Relaxed surfaces of NiCoO2 (R-3m)

Miller indices refer to the conventional cell with roughly a = 3.0 Å, c = 14.6 Å. A slab's termination, or an adsorbate's site, needn't be the most stable one. Unless it was free, the lattice is the bulk crystal's, which may come from another functional.

A (10-14) slab with CO added as an adsorbate (1 C, 8 Co, 8 Ni and 17 O atoms, net moment 8 μB), relaxed in r2SCAN+U with the first 8 atoms held:
34
Lattice="-5.9812 0 0 -2.9906 -5.9582 0 0 0 20.374" pbc="T T F"
Co -7.481 -4.502 5.778
Co -4.49 -4.503 5.778
O -5.983 -2.989 5.773
O -2.993 -2.989 5.772
Ni -4.489 -1.515 5.815
Ni -1.498 -1.515 5.815
O -5.984 -0.028 5.778
O -2.993 -0.029 5.775
Ni -5.984 -5.951 7.88
Ni -2.993 -5.951 7.869
O -7.476 -4.482 7.9
O -4.49 -4.482 7.9
Co -5.984 -2.981 7.872
Co -2.993 -2.985 7.873
O -4.486 -1.468 7.866
O -1.501 -1.468 7.867
O -5.985 -5.926 10.008
O -2.993 -5.932 9.964
Ni -7.47 -4.464 9.993
Ni -4.498 -4.464 9.993
O -5.983 -2.976 9.995
O -2.992 -2.987 9.995
Co -4.478 -1.462 9.991
Co -1.508 -1.462 9.991
Ni -5.982 -2.945 12.034
Ni -2.991 -2.95 12.035
Co -2.993 -5.911 12.052
O -7.485 -4.425 12.076
O -4.478 -4.421 12.075
O -4.493 -1.479 12.087
O -1.487 -1.481 12.088
Co -5.988 -5.929 12.265
C -2.925 -0.002 14.245
O -2.866 -0.082 15.371

A (10-14) slab with CO added as an adsorbate (1 C, 8 Co, 8 Ni and 17 O atoms, net moment 8 μB), relaxed in r2SCAN+U with the first 8 atoms held:
34
Lattice="-5.9812 0 0 -2.9906 -5.9582 0 0 0 20.374" pbc="T T F"
Co -7.481 -4.502 5.778
Co -4.49 -4.503 5.778
O -5.983 -2.989 5.773
O -2.993 -2.989 5.772
Ni -4.489 -1.515 5.815
Ni -1.498 -1.515 5.815
O -5.984 -0.028 5.778
O -2.993 -0.029 5.775
Ni -5.983 -5.951 7.878
Ni -2.993 -5.951 7.869
O -7.476 -4.483 7.9
O -4.49 -4.483 7.9
Co -5.983 -2.981 7.872
Co -2.993 -2.984 7.872
O -4.486 -1.467 7.867
O -1.501 -1.467 7.867
O -5.982 -5.925 10.012
O -2.993 -5.933 9.961
Ni -7.477 -4.458 9.994
Ni -4.49 -4.458 9.995
O -5.984 -2.983 9.989
O -2.992 -2.978 9.989
Co -4.488 -1.47 9.994
Co -1.498 -1.47 9.995
Ni -5.984 -2.952 12.037
Ni -2.994 -2.943 12.038
Co -2.996 -5.906 12.066
O -7.496 -4.413 12.076
O -4.469 -4.411 12.076
O -4.509 -1.489 12.091
O -1.481 -1.491 12.095
Co -5.988 -5.927 12.156
C -2.988 -0.053 14.287
O -2.954 -0.18 15.406

A (10-14) slab with CO added as an adsorbate (1 C, 8 Co, 8 Ni and 17 O atoms, net moment 6 μB), relaxed in r2SCAN+U with the first 8 atoms held:
34
Lattice="-5.9812 0 0 -2.9906 -5.9582 0 0 0 20.374" pbc="T T F"
Co -7.481 -4.502 5.778
Co -4.49 -4.503 5.778
O -5.983 -2.989 5.773
O -2.993 -2.989 5.772
Ni -4.489 -1.515 5.815
Ni -1.498 -1.515 5.815
O -5.984 -0.028 5.778
O -2.993 -0.029 5.775
Ni -5.983 -5.951 7.875
Ni -2.993 -5.951 7.87
O -7.467 -4.49 7.897
O -4.499 -4.491 7.897
Co -5.983 -2.98 7.873
Co -2.993 -2.988 7.873
O -4.478 -1.461 7.867
O -1.508 -1.46 7.866
O -2.993 -5.934 9.947
Ni -7.481 -4.458 9.997
Ni -4.485 -4.458 9.997
O -5.983 -2.988 9.976
O -2.992 -2.976 9.974
Co -4.495 -1.474 9.995
Co -1.49 -1.474 9.995
O -5.983 -5.924 10.133
Ni -5.982 -2.969 12.035
Ni -2.992 -2.928 12.033
Co -5.984 -5.928 12.128
Co -2.992 -5.908 12.064
O -7.501 -4.41 12.051
O -4.463 -4.409 12.051
O -4.509 -1.49 12.06
O -1.474 -1.49 12.061
C -2.969 0 13.899
O -2.933 -0.047 15.035

A (10-14) slab with CO added as an adsorbate (1 C, 8 Co, 8 Ni and 17 O atoms, net moment 8 μB), relaxed in r2SCAN+U with the first 8 atoms held:
34
Lattice="-5.9812 0 0 -2.9906 -5.9582 0 0 0 20.374" pbc="T T F"
Co -7.481 -4.502 5.778
Co -4.49 -4.503 5.778
O -5.983 -2.989 5.773
O -2.993 -2.989 5.772
Ni -4.489 -1.515 5.815
Ni -1.498 -1.515 5.815
O -5.984 -0.028 5.778
O -2.993 -0.029 5.775
Ni -5.984 -5.951 7.879
Ni -2.993 -5.951 7.87
O -7.476 -4.483 7.9
O -4.491 -4.483 7.9
Co -5.984 -2.981 7.872
Co -2.993 -2.983 7.871
O -4.486 -1.467 7.868
O -1.501 -1.467 7.867
O -5.984 -5.926 10.013
O -2.994 -5.934 9.963
Ni -7.478 -4.458 9.996
Ni -4.49 -4.458 9.995
O -5.984 -2.983 9.99
O -2.993 -2.976 9.989
Co -4.49 -1.47 9.996
Co -1.497 -1.47 9.996
Ni -5.984 -2.955 12.045
Ni -2.994 -2.948 12.043
Co -2.994 -5.906 12.07
O -7.497 -4.413 12.077
O -4.471 -4.412 12.073
O -4.506 -1.489 12.101
O -1.481 -1.491 12.099
Co -5.984 -5.923 12.153
C -3.025 -0.317 14.275
O -3.056 -0.891 15.246

A (10-14) slab with CO added as an adsorbate (1 C, 8 Co, 8 Ni and 17 O atoms, net moment 8 μB), relaxed in r2SCAN+U with the first 8 atoms held:
34
Lattice="-5.9812 0 0 -2.9906 -5.9582 0 0 0 20.374" pbc="T T F"
Co -7.481 -4.502 5.778
Co -4.49 -4.503 5.778
O -5.983 -2.989 5.773
O -2.993 -2.989 5.772
Ni -4.489 -1.515 5.815
Ni -1.498 -1.515 5.815
O -5.984 -0.028 5.778
O -2.993 -0.029 5.775
Ni -5.984 -5.951 7.87
Ni -2.993 -5.949 7.87
O -7.475 -4.476 7.901
O -4.49 -4.476 7.901
Co -5.984 -2.982 7.885
Co -2.993 -2.982 7.871
O -4.491 -1.471 7.867
O -1.496 -1.471 7.867
O -5.984 -5.932 9.96
O -2.993 -5.93 9.958
Ni -7.476 -4.457 9.996
Ni -4.492 -4.457 9.996
O -2.993 -2.983 9.995
Co -4.493 -1.474 9.994
Co -1.493 -1.473 9.993
O -5.984 -2.981 10.052
Ni -2.991 -2.938 12.034
Co -5.984 -5.905 12.072
Co -2.994 -5.91 12.068
O -7.499 -4.441 12.085
O -4.467 -4.441 12.085
O -4.467 -1.446 12.089
O -1.517 -1.446 12.088
Ni -5.985 -2.948 12.167
C -5.928 -2.865 14.156
O -5.843 -2.747 15.275

A (10-14) slab with H2O added as an adsorbate (8 Co, 2 H, 8 Ni and 17 O atoms, net moment 8 μB), relaxed in r2SCAN+U with the first 8 atoms held:
35
Lattice="-5.9812 0 0 -2.9906 -5.9582 0 0 0 20.374" pbc="T T F"
Co -7.481 -4.502 5.778
Co -4.49 -4.503 5.778
O -5.983 -2.989 5.773
O -2.993 -2.989 5.772
Ni -4.489 -1.515 5.815
Ni -1.498 -1.515 5.815
O -5.984 -0.028 5.778
O -2.993 -0.029 5.775
Ni -5.984 -5.953 7.872
Ni -2.995 -5.952 7.87
O -7.478 -4.479 7.9
O -4.49 -4.478 7.901
Co -5.985 -2.981 7.88
Co -2.994 -2.981 7.872
O -4.49 -1.471 7.868
O -1.499 -1.472 7.868
O -5.983 -5.936 9.966
O -3 -5.938 9.959
Ni -7.478 -4.458 9.99
Ni -4.493 -4.458 9.993
O -5.987 -2.979 10.025
O -2.992 -2.976 10.001
Co -4.494 -1.473 10.002
Co -1.497 -1.474 10.007
Ni -3.004 -2.942 12.043
Co -5.994 -5.891 12.088
Co -2.992 -5.891 12.064
O -7.503 -4.432 12.068
O -4.471 -4.435 12.079
Ni -5.979 -2.968 12.119
O -4.48 -1.444 12.114
O -1.529 -1.438 12.153
H -6.852 -1.974 13.926
O -6.163 -2.605 14.225
H -5.375 -2.056 14.339

A (10-14) slab with H2O added as an adsorbate (8 Co, 2 H, 8 Ni and 17 O atoms, net moment 8 μB), relaxed in r2SCAN+U with the first 8 atoms held:
35
Lattice="-5.9812 0 0 -2.9906 -5.9582 0 0 0 20.374" pbc="T T F"
Co -7.481 -4.502 5.778
Co -4.49 -4.503 5.778
O -5.983 -2.989 5.773
O -2.993 -2.989 5.772
Ni -4.489 -1.515 5.815
Ni -1.498 -1.515 5.815
O -5.984 -0.028 5.778
O -2.993 -0.029 5.775
Ni -5.984 -5.952 7.869
Ni -2.994 -5.951 7.877
O -7.479 -4.481 7.9
O -4.487 -4.479 7.9
Co -5.985 -2.981 7.872
Co -2.993 -2.98 7.873
O -4.49 -1.468 7.867
O -1.498 -1.467 7.867
O -5.981 -5.936 9.966
O -2.996 -5.93 9.992
Ni -7.481 -4.457 9.992
Ni -4.489 -4.457 9.991
O -5.993 -2.971 9.993
O -2.989 -2.976 9.996
Co -4.491 -1.467 9.997
Co -1.499 -1.464 10.006
Ni -3.006 -2.952 12.049
Ni -5.981 -2.949 12.037
Co -5.994 -5.896 12.077
Co -2.98 -5.884 12.138
O -7.46 -4.41 12.077
O -4.511 -4.415 12.064
O -4.48 -1.481 12.096
O -1.537 -1.495 12.153
H -0.946 -1.023 13.864
O -0.33 -0.377 14.283
H -5.55 -0.897 14.566

A (10-14) slab with H2O added as an adsorbate (8 Co, 2 H, 8 Ni and 17 O atoms, net moment 6 μB), relaxed in r2SCAN+U with the first 8 atoms held:
35
Lattice="-5.9812 0 0 -2.9906 -5.9582 0 0 0 20.374" pbc="T T F"
Co -7.481 -4.502 5.778
Co -4.49 -4.503 5.778
O -5.983 -2.989 5.773
O -2.993 -2.989 5.772
Ni -4.489 -1.515 5.815
Ni -1.498 -1.515 5.815
O -5.984 -0.028 5.778
O -2.993 -0.029 5.775
Ni -5.984 -5.951 7.872
Ni -2.994 -5.95 7.87
O -7.476 -4.476 7.901
O -4.491 -4.475 7.9
Co -5.984 -2.981 7.876
Co -2.993 -2.98 7.877
O -4.487 -1.471 7.868
O -1.5 -1.472 7.869
O -5.981 -5.938 9.975
O -2.995 -5.927 9.95
Ni -7.488 -4.466 9.995
Ni -4.476 -4.469 9.993
O -5.987 -2.983 10.013
O -2.995 -2.965 10.013
Co -4.504 -1.458 9.998
Co -1.491 -1.459 10.006
Ni -5.99 -2.946 12.04
Co -5.994 -5.899 12.076
O -4.424 -4.48 12.067
O -7.47 -4.429 12.071
Ni -2.994 -2.976 12.05
O -4.571 -1.419 12.111
Co -2.987 -5.914 12.161
O -1.529 -1.495 12.156
H -0.939 -1.003 13.938
O -0.339 -0.347 14.346
H -5.54 -0.858 14.587

A (10-14) slab with H2O added as an adsorbate (8 Co, 2 H, 8 Ni and 17 O atoms, net moment 8 μB), relaxed in r2SCAN+U with the first 8 atoms held:
35
Lattice="-5.9812 0 0 -2.9906 -5.9582 0 0 0 20.374" pbc="T T F"
Co -7.481 -4.502 5.778
Co -4.49 -4.503 5.778
O -5.983 -2.989 5.773
O -2.993 -2.989 5.772
Ni -4.489 -1.515 5.815
Ni -1.498 -1.515 5.815
O -5.984 -0.028 5.778
O -2.993 -0.029 5.775
Ni -5.984 -5.953 7.868
Ni -2.994 -5.952 7.878
O -7.481 -4.484 7.899
O -4.486 -4.483 7.898
Co -5.985 -2.981 7.869
Co -2.993 -2.981 7.871
O -4.492 -1.467 7.869
O -1.496 -1.466 7.867
O -5.983 -5.939 9.96
O -2.997 -5.929 10.009
Ni -7.479 -4.459 9.988
Ni -4.494 -4.455 9.99
O -5.994 -2.969 9.983
O -2.985 -2.984 9.988
Co -4.482 -1.476 10.004
Co -1.501 -1.47 10.004
Ni -5.976 -2.952 12.033
Ni -3.001 -2.965 12.048
Co -5.979 -5.901 12.077
Co -2.959 -5.885 12.106
O -7.479 -4.429 12.072
O -4.544 -4.397 12.053
O -4.435 -1.51 12.108
O -1.502 -1.49 12.14
H -0.879 -0.996 13.872
O -0.2 -0.38 14.227
H -5.395 -0.935 14.321

A (10-14) slab with H2O added as an adsorbate (8 Co, 2 H, 8 Ni and 17 O atoms, net moment 8 μB), relaxed in r2SCAN+U with the first 8 atoms held:
35
Lattice="-5.9812 0 0 -2.9906 -5.9582 0 0 0 20.374" pbc="T T F"
Co -7.481 -4.502 5.778
Co -4.49 -4.503 5.778
O -5.983 -2.989 5.773
O -2.993 -2.989 5.772
Ni -4.489 -1.515 5.815
Ni -1.498 -1.515 5.815
O -5.984 -0.028 5.778
O -2.993 -0.029 5.775
Ni -5.984 -5.952 7.871
Ni -2.994 -5.952 7.87
O -7.479 -4.479 7.899
O -4.49 -4.478 7.899
Co -5.984 -2.981 7.878
Co -2.993 -2.98 7.871
O -4.489 -1.47 7.869
O -1.498 -1.471 7.868
O -5.983 -5.935 9.966
O -2.999 -5.936 9.959
Ni -7.477 -4.457 9.99
Ni -4.492 -4.457 9.992
O -5.984 -2.978 10.021
O -2.992 -2.975 9.999
Co -4.493 -1.472 10.003
Co -1.496 -1.473 10.006
Ni -2.998 -2.94 12.04
Co -5.986 -5.889 12.085
Co -2.987 -5.889 12.063
O -7.498 -4.431 12.07
O -4.468 -4.432 12.077
Ni -5.98 -2.964 12.118
O -4.475 -1.44 12.121
O -1.524 -1.44 12.141
H -6.806 -1.98 14.005
O -6.094 -2.608 14.23
H -5.299 -2.057 14.26

A (10-14) slab with H2O added as an adsorbate (8 Co, 2 H, 8 Ni and 17 O atoms, net moment 8 μB), relaxed in r2SCAN+U with the first 8 atoms held:
35
Lattice="-5.9812 0 0 -2.9906 -5.9582 0 0 0 20.374" pbc="T T F"
Co -7.481 -4.502 5.778
Co -4.49 -4.503 5.778
O -5.983 -2.989 5.773
O -2.993 -2.989 5.772
Ni -4.489 -1.515 5.815
Ni -1.498 -1.515 5.815
O -5.984 -0.028 5.778
O -2.993 -0.029 5.775
Ni -5.984 -5.953 7.869
Ni -2.994 -5.952 7.877
O -7.48 -4.483 7.899
O -4.487 -4.481 7.899
Co -5.985 -2.981 7.871
Co -2.993 -2.981 7.872
O -4.49 -1.468 7.868
O -1.497 -1.468 7.867
O -5.981 -5.937 9.964
O -2.994 -5.931 9.996
Ni -7.48 -4.459 9.991
Ni -4.489 -4.459 9.99
O -5.991 -2.972 9.989
O -2.99 -2.98 9.993
Co -4.489 -1.469 10.001
Co -1.5 -1.467 10.006
Ni -5.981 -2.953 12.034
Ni -3.003 -2.955 12.048
Co -5.993 -5.9 12.075
Co -2.985 -5.885 12.133
O -7.458 -4.412 12.075
O -4.513 -4.415 12.065
O -4.474 -1.486 12.105
O -1.534 -1.495 12.145
H -0.9 -1.019 13.923
O -0.245 -0.387 14.284
H -5.438 -0.919 14.446

A (10-14) slab (8 Co, 8 Ni and 16 O atoms, net moment 8 μB), relaxed in r2SCAN+U with the first 8 atoms held:
32
Lattice="-5.9812 0 0 -2.9906 -5.9582 0 0 0 20.374" pbc="T T F"
Co -7.481 -4.502 5.778
Co -4.49 -4.503 5.778
O -5.983 -2.989 5.773
O -2.993 -2.989 5.772
Ni -4.489 -1.515 5.815
Ni -1.498 -1.515 5.815
O -5.984 -0.028 5.778
O -2.993 -0.029 5.775
Ni -5.984 -5.95 7.871
Ni -2.993 -5.95 7.872
O -7.479 -4.479 7.901
O -4.488 -4.479 7.9
Co -5.984 -2.982 7.874
Co -2.993 -2.982 7.873
O -4.488 -1.469 7.867
O -1.498 -1.469 7.867
O -5.984 -5.93 9.968
O -2.993 -5.93 9.968
Ni -7.479 -4.459 9.997
Ni -4.489 -4.459 9.997
O -5.984 -2.983 10.003
O -2.993 -2.983 10.003
Co -4.489 -1.47 9.996
Co -1.498 -1.47 9.996
Co -5.983 -5.906 12.089
Co -2.993 -5.906 12.089
O -7.479 -4.422 12.094
O -4.488 -4.422 12.094
Ni -5.984 -2.939 12.056
Ni -2.994 -2.939 12.055
O -4.489 -1.463 12.096
O -1.499 -1.463 12.096
